Relaxed structures: Fm-3m HfB12(110) on Pm-3m RuAl(110)

1 cell of HfB12(110) on 3 of RuAl(110), with [1-10] along [1-11]; the film is strained by −0.9% and −0.9% in the plane and +0.4% along its normal. The learned potential PET-MAD placed the film on the substrate, for up to three pairs of terminations. DFT then relaxed up to 6 Å on each side of the interface, with the rest of the substrate held and the rest of the film rigid, and the same atoms of each slab alone.

The interface (18 Al, 48 B, 4 Hf and 18 Ru atoms), relaxed in r2SCAN+rVV10:
88
Lattice="2.9786 4.2124 0 -5.9573 4.2124 0 0 0 35.84" pbc="T T F"
Ru -2.975 2.103 6.925
Ru 0.003 2.103 6.925
Ru -2.975 6.316 6.925
Al -4.465 4.21 6.958
Al -1.486 4.21 6.958
Al 1.493 4.21 6.958
Al -1.487 2.102 8.997
Ru -2.977 4.208 9.03
Ru 0.002 4.208 9.03
Al -4.466 6.315 8.997
Al -1.487 6.315 8.997
Ru -2.977 8.421 9.03
Ru -2.977 2.105 11.1
Ru 0.002 2.105 11.1
Al -4.467 4.211 11.116
Al -1.488 4.211 11.116
Al 1.491 4.211 11.116
Ru -2.977 6.317 11.1
Al -1.488 2.108 13.22
Al 1.494 2.12 13.203
Ru -5.944 4.223 13.222
Ru -2.981 4.22 13.218
Ru 0 4.216 13.214
Al -1.484 6.323 13.219
Ru -2.975 2.113 15.341
Ru 0.033 2.13 15.334
Al -4.462 4.211 15.337
Al -1.492 4.228 15.299
Al 1.499 4.236 15.295
Ru -2.997 6.321 15.338
Al -1.408 2.172 17.28
Al -1.561 6.335 17.299
Al -4.467 6.255 17.397
Ru -2.966 4.164 17.614
Ru 2.966 4.199 17.561
Ru -0.005 4.252 17.612
B 1.629 4.979 18.948
B -0.04 6.219 18.892
B -4.477 4.532 19.026
B -1.39 4.872 19.084
B 1.077 3.348 19.19
B -0.682 3.338 19.686
B -1.703 2.015 19.987
Hf -2.884 6.62 20.159
B -4.33 4.649 20.699
B 1.69 4.61 20.684
B -0.349 6.12 20.687
B 0.675 3.218 20.826
B -1.326 4.646 20.788
B 0.133 0.379 21.606
B -3.863 3.215 21.599
B -2.793 4.616 21.621
B 1.115 1.842 21.654
B 0.184 4.687 21.658
B -3.318 6.039 22.548
B -2.36 7.399 22.554
Hf -1.292 2.626 22.66
B 0.174 4.675 23.345
B 0.108 0.415 23.394
B 1.116 1.851 23.403
B -3.817 3.192 23.395
B -2.792 4.607 23.387
B 0.663 3.21 24.229
B -1.366 4.645 24.23
B -4.313 4.644 24.262
B 1.685 4.618 24.274
B -0.378 6.079 24.273
B -1.818 1.852 25.095
B -0.848 3.227 25.097
Hf -2.838 6.731 25.058
B -4.298 4.66 25.899
B 0.693 3.214 26.009
B -1.372 4.673 26.012
B 1.693 4.643 26.104
B -0.357 6.093 26.106
B 1.247 1.85 26.85
B 0.228 0.441 26.934
B -3.828 3.31 26.937
B -2.84 4.738 26.856
B 0.129 4.608 27.027
Hf -1.34 2.524 27.291
B -3.276 6.105 28.08
B -2.196 7.636 28.098
B -3.443 4.207 28.51
B -5.017 5.326 28.505
B -0.238 4.093 28.701
B 0.484 2.634 28.933
B -1.859 4.291 28.929

The strained slab of Fm-3m HfB12(110) alone (48 B and 4 Hf atoms), relaxed in r2SCAN+rVV10:
52
Lattice="2.9786 4.2124 0 -5.9573 4.2124 0 0 0 24" pbc="T T F"
B -0.304 0.219 6.862
B -3.862 2.736 6.863
B -4.638 4.183 7.143
B 1.111 4.268 7.329
B -0.517 5.419 7.328
B -1.749 1.95 7.725
B -0.647 3.509 7.745
Hf -2.836 6.733 8.415
B -4.31 4.648 8.808
B 0.702 3.365 8.88
B -1.232 4.733 8.881
B 1.656 4.799 8.987
B -0.198 6.11 8.986
B 1.179 1.943 9.7
B -2.732 4.708 9.7
B 0.138 0.549 9.828
B -3.7 3.262 9.828
B 0.195 4.7 9.949
B -3.276 6.109 10.681
B -2.303 7.486 10.665
Hf -1.288 2.602 10.831
B 1.134 1.894 11.516
B -2.763 4.65 11.516
B 0.143 0.449 11.591
B -3.795 3.235 11.59
B 0.183 4.682 11.565
B 0.686 3.241 12.409
B -4.29 4.676 12.442
B -1.343 4.677 12.41
B 1.708 4.649 12.454
B -0.355 6.111 12.453
Hf -2.815 6.762 13.238
B -1.795 1.884 13.275
B -0.825 3.258 13.277
B -4.275 4.691 14.079
B 0.716 3.245 14.189
B -1.349 4.705 14.192
B 1.715 4.675 14.284
B -0.334 6.124 14.286
B 1.27 1.881 15.03
B -2.817 4.769 15.036
B 0.251 0.473 15.114
B -3.805 3.341 15.117
B 0.152 4.639 15.207
Hf -1.317 2.556 15.471
B -3.253 6.137 16.26
B -2.173 7.667 16.277
B -3.421 4.239 16.69
B -4.994 5.358 16.685
B -0.215 4.125 16.881
B 0.507 2.665 17.113
B -1.836 4.322 17.109

The interface (18 Al, 48 B, 4 Hf and 18 Ru atoms), relaxed in r2SCAN+rVV10:
88
Lattice="2.9786 4.2124 0 -5.9573 4.2124 0 0 0 34.56" pbc="T T F"
Ru -2.975 2.103 6.576
Ru 0.003 2.103 6.576
Al -4.465 4.21 6.609
Al -1.486 4.21 6.609
Al 1.493 4.21 6.609
Ru -2.975 6.316 6.576
Al -1.487 2.102 8.648
Al -4.466 6.315 8.648
Al -1.487 6.315 8.648
Ru -2.977 4.208 8.681
Ru 0.002 4.208 8.681
Ru -2.977 8.421 8.681
Ru -2.977 2.105 10.751
Ru 0.002 2.105 10.751
Al -4.467 4.211 10.767
Al -1.488 4.211 10.767
Al 1.491 4.211 10.767
Ru -2.977 6.317 10.751
Al -1.484 2.1 12.847
Al 1.49 2.111 12.841
Ru -5.946 4.21 12.884
Ru -2.973 4.203 12.894
Ru -0.008 4.217 12.882
Al -1.489 6.32 12.859
Ru -2.994 6.291 14.948
Ru -2.958 2.117 14.96
Ru 0.009 2.122 14.957
Al -4.481 4.205 15.03
Al -1.487 4.214 15.029
Al 1.513 4.222 14.97
Al -1.518 6.3 16.877
Al -1.444 2.119 16.987
Al 1.428 2.101 16.98
Ru 0.004 4.31 17.159
Ru -2.988 8.389 17.155
Ru -2.965 4.179 17.397
B -3.119 6.509 18.637
B -1.138 4.672 18.749
B -0.268 1.433 18.849
B -4.653 3.397 18.798
B -0.149 6.317 18.796
B -0.266 3.181 19.348
B 1.313 2.13 19.461
B -1.707 6.032 19.648
B -1.639 2.019 19.738
B -5.237 4.708 19.842
B 1.958 4.713 20.369
B 0.972 3.357 20.554
Hf -3.101 3.869 20.727
B -0.678 3.298 21.188
B -4.501 5.967 21.234
B -1.582 6.108 21.334
B 0.316 0.47 21.513
B -1.53 1.807 21.462
B -1.121 4.63 22.175
B -3.105 6.013 22.203
B -0.041 6.007 22.24
B 0.019 2.026 22.254
B -2.168 7.492 22.267
B -3.565 3.26 23.072
B -2.597 4.623 23.114
Hf 1.474 4.07 23.288
B -0.054 1.912 23.953
B -1.07 4.657 24.012
B -3.08 6.078 24.013
B -0.074 6.096 24.009
B -2.058 7.497 24.008
B -1.596 1.92 24.808
B -5.49 4.672 24.801
B -0.594 3.33 24.897
B -4.492 6.085 24.892
B -1.597 6.044 24.962
Hf -3.101 3.942 25.486
B 0.99 3.382 25.631
B 1.954 4.749 25.67
B -5.394 4.718 26.547
B -1.576 2.026 26.555
B 1.364 2.088 26.721
B -0.341 3.297 26.731
B -1.685 5.903 26.684
B -0.143 1.775 27.507
B 0 6.161 27.541
B -1.997 7.577 27.509
B -0.792 4.71 27.633
B -3.11 6.346 27.62
Hf 1.541 4.146 27.892
B -2.452 4.82 27.924
B -3.385 3.494 28.021

The strained slab of Fm-3m HfB12(110) alone (48 B and 4 Hf atoms), relaxed in r2SCAN+rVV10:
52
Lattice="2.9786 4.2124 0 -5.9573 4.2124 0 0 0 22.4" pbc="T T F"
B -0.248 6.454 6.534
B -1.619 7.425 6.535
B -0.653 4.863 6.609
B -2.986 6.516 6.609
B -0.208 1.647 6.709
B 1.401 2.158 7.077
B -0.264 3.334 7.077
B -1.673 2.133 7.286
B -5.218 4.642 7.288
B -1.667 5.903 7.477
B 2.055 4.847 7.958
B 1.093 3.489 8.095
Hf -2.976 4.047 8.339
B -1.53 2.016 9.05
B 1.454 2.079 9.063
B -0.356 3.358 9.062
B -5.377 4.737 9.051
B -1.597 6.001 9.145
B -0.062 1.855 9.937
B 0.001 6.182 9.912
B -1.959 7.568 9.911
B -0.869 4.673 9.98
B -3.092 6.245 9.981
B -2.47 4.767 10.729
B -3.44 3.394 10.788
Hf 1.525 4.096 11.005
B 0.022 1.975 11.664
B -0.994 4.721 11.723
B -3.004 6.141 11.724
B 0.001 6.159 11.72
B -1.982 7.56 11.719
B -1.52 1.983 12.519
B -5.414 4.736 12.512
B -0.519 3.393 12.608
B -4.416 6.148 12.602
B -1.521 6.107 12.672
Hf -3.025 4.006 13.197
B 1.066 3.445 13.342
B 2.03 4.812 13.381
B -1.5 2.09 14.265
B -5.318 4.782 14.258
B 1.44 2.151 14.432
B -0.265 3.361 14.442
B -1.609 5.966 14.395
B -0.067 1.838 15.218
B -1.921 7.64 15.22
B -0.716 4.773 15.343
B 0.076 6.224 15.252
B -3.034 6.41 15.331
Hf 1.617 4.21 15.603
B -2.376 4.883 15.634
B -3.309 3.557 15.732

The interface (18 Al, 48 B, 4 Hf and 18 Ru atoms), relaxed in r2SCAN+rVV10:
88
Lattice="2.9786 4.2124 0 -5.9573 4.2124 0 0 0 35.84" pbc="T T F"
Ru -2.975 2.103 7.125
Ru 0.003 2.103 7.125
Ru -2.975 6.316 7.125
Al -4.465 4.21 7.158
Al -1.486 4.21 7.158
Al 1.493 4.21 7.158
Al -1.487 2.102 9.197
Ru -2.977 4.208 9.23
Ru 0.002 4.208 9.23
Al -4.466 6.315 9.197
Al -1.487 6.315 9.197
Ru -2.977 8.421 9.23
Ru -2.977 2.105 11.3
Ru 0.002 2.105 11.3
Al -4.467 4.211 11.315
Al -1.488 4.211 11.315
Al 1.491 4.211 11.315
Ru -2.977 6.317 11.3
Al -1.525 2.078 13.394
Al 1.477 2.103 13.386
Ru -2.964 4.21 13.445
Ru -0.031 4.2 13.434
Al -1.444 6.322 13.398
Ru -2.97 8.413 13.422
Ru -2.935 6.298 15.441
Ru -0.064 2.098 15.462
Al 1.473 4.201 15.496
Ru -2.968 2.102 15.602
Al -4.463 4.189 15.565
Al -1.494 4.204 15.627
Al -4.468 6.272 17.231
Al -1.576 6.351 17.561
Al -1.399 2.079 17.686
Ru 2.854 4.12 17.745
Ru -0.008 4.18 17.764
Ru -3.047 4.215 17.955
B -2.996 2.173 19.23
B -1.106 5.025 19.366
Hf 0.962 1.6 19.705
B -0.373 3.548 19.953
B 2.565 3.829 19.959
B -2.676 5.164 20.019
B -3.46 3.677 20.11
B -1.544 2.285 20.152
B 1.062 3.645 20.933
B -1.827 3.914 20.905
B -3.072 6.572 20.92
B -1.043 0.935 21.033
B -4.908 3.678 21.002
B 0.525 0.917 21.914
Hf -0.424 5.888 21.862
B 1.481 2.285 21.953
B -1.854 3.844 22.636
B 1.035 3.75 22.743
B -2.939 6.545 22.741
B -0.964 0.974 22.79
B -4.869 3.731 22.766
B -1.452 2.353 23.548
B -3.404 3.73 23.532
B -0.382 3.763 23.571
B -2.438 5.215 23.57
B 2.554 3.768 23.671
Hf 1.053 1.651 24.47
B -2.937 2.326 24.472
B -0.911 5.188 24.472
B -1.361 2.284 25.339
B -0.337 3.706 25.332
B -3.501 3.801 25.338
B 2.551 3.768 25.349
B -2.498 5.238 25.335
B -1.914 3.772 26.032
B -0.872 0.966 26.288
B 1.073 3.674 26.276
B -4.907 3.822 26.284
B -2.994 6.557 26.278
Hf -0.442 5.867 27.079
B 0.552 0.937 27.468
B 1.56 2.361 27.461
B -1.919 3.769 27.619
B -1.096 1.1 28.146
B -4.704 3.648 28.138
B 0.871 3.871 28.131
B -2.75 6.429 28.143
B 2.561 3.776 28.516
B -0.688 4.001 28.746
B -1.733 2.532 28.752
B -3.141 3.529 28.752
B -2.106 4.996 28.756

The strained slab of Fm-3m HfB12(110) alone (48 B and 4 Hf atoms), relaxed in r2SCAN+rVV10:
52
Lattice="2.9786 4.2124 0 -5.9573 4.2124 0 0 0 22.4" pbc="T T F"
Hf 0.954 1.48 6.637
B -0.082 6.31 6.566
B -1.016 5.027 6.676
B -0.363 3.504 6.998
B -2.663 5.12 6.995
B -1.504 2.322 7.136
B 2.655 3.886 7.091
B -3.392 3.646 7.152
B 1.151 3.55 7.891
B -1.768 3.954 7.935
B -3.121 6.567 7.891
B -1.07 0.922 8.053
B -4.859 3.598 8.058
B 0.514 0.862 8.882
B 1.477 2.224 8.94
Hf -0.421 5.866 9.11
B 1.037 3.71 9.749
B -1.868 3.813 9.687
B -2.933 6.518 9.75
B -0.963 0.948 9.807
B -4.873 3.713 9.811
B -1.425 2.328 10.597
B -3.417 3.736 10.598
B -0.371 3.739 10.611
B -2.436 5.2 10.613
B 2.547 3.741 10.707
Hf 1.06 1.637 11.518
B -2.929 2.312 11.521
B -0.904 5.174 11.52
B -1.354 2.271 12.387
B -0.33 3.692 12.38
B -3.494 3.787 12.386
B 2.558 3.755 12.398
B -2.491 5.224 12.383
B -1.906 3.759 13.08
B -0.864 0.952 13.336
B 1.08 3.661 13.324
B -4.9 3.809 13.332
B -2.987 6.543 13.326
Hf -0.434 5.853 14.127
B 0.559 0.923 14.516
B 1.567 2.348 14.509
B -1.911 3.755 14.667
B -1.089 1.086 15.194
B -4.697 3.634 15.186
B 0.879 3.857 15.18
B -2.743 6.415 15.191
B 2.569 3.762 15.564
B -1.726 2.519 15.8
B -3.134 3.515 15.8
B -0.681 3.987 15.794
B -2.099 4.983 15.804
